Computed properties of Ga5N3Se3 (Pmm2)

Ga5N3Se3 was built from Ga5P3Se3 (Pmm2; itself a constructed crystal) by replacing P by N.

Method
r2SCAN: meta-GGA DFT (VASP), gave the structure
PBEsol: plane-wave DFT (VASP), relaxed for itself
PET-MAD-S 1.6: machine-learned potential, relaxed for itself
BEEF-vdW: plane-wave DFT (VASP), relaxed for itself

Computing times, on virtual CPUs of a shared Intel Xeon server
Method | k-points | One run
r2SCAN (VASP) | 8×3×6 | 2.5 min on 4 CPUs
PBEsol (VASP) | 8×3×6 | 2.4 min on 2 CPUs
BEEF-vdW (VASP) | 8×3×6 | 3.5 min on 2 CPUs
HSE06 (VASP) | 10×4×6 | 89 min on 16 CPUs
PET-MAD-S 1.6 | n/a | under 1 s on 1 CPU
One run is the wall time to compute the 11-atom cell from scratch, at fixed geometry with those k-points, plus any analysis of its bands, orbitals and charges, which differs between methods. HSE06 (VASP) takes its exact exchange from every second k-point along each axis.

BEEF-vdW is a GGA with nonlocal correlation for dispersion forces, fitted with surface chemistry in mind. The density of states is a broadened average over interpolated bands, and can be 20% or more from the value at the Fermi level itself.

Structure
The crystal is orthorhombic (Pmm2). Its primitive cell in JSON:
{"lattice_angstrom": [[3.4481, 0.0, 0.0], [0.0, 10.688, 0.0], [0.0, 0.0, 4.864]], "species": ["N", "N", "N", "Ga", "Ga", "Ga", "Ga", "Ga", "Se", "Se", "Se"], "fractional": [[0.5, 0.0, 0.7381], [0.0, 0.142, 0.2424], [0.0, 0.858, 0.2424], [0.0, 0.0, 0.9719], [0.0, 0.3066, 0.054], [0.0, 0.6934, 0.054], [0.5, 0.1378, 0.4677], [0.5, 0.8622, 0.4677], [0.0, 0.5, 0.2989], [0.5, 0.3291, 0.7217], [0.5, 0.6709, 0.7217]]}

Properties
Method | Formation energy (eV/atom) | Volume per atom (Å³) | Bulk modulus (GPa) | Density of states within 0.4 eV of E_F (states/eV per atom)
r2SCAN | −0.476 | 16.30 | n/a | 0.06
PBEsol | −0.420 | 16.03 | n/a | 0.07
PET-MAD-S 1.6 | −0.482 | 16.27 | 97 | n/a
BEEF-vdW | −0.316 | 17.07 | n/a | 0.07

It has no band gap in r2SCAN. It has none in HSE06 either.

Stability
At 0 K, PET-MAD-S 1.6 finds no imaginary vibration in a supercell of 44 atoms.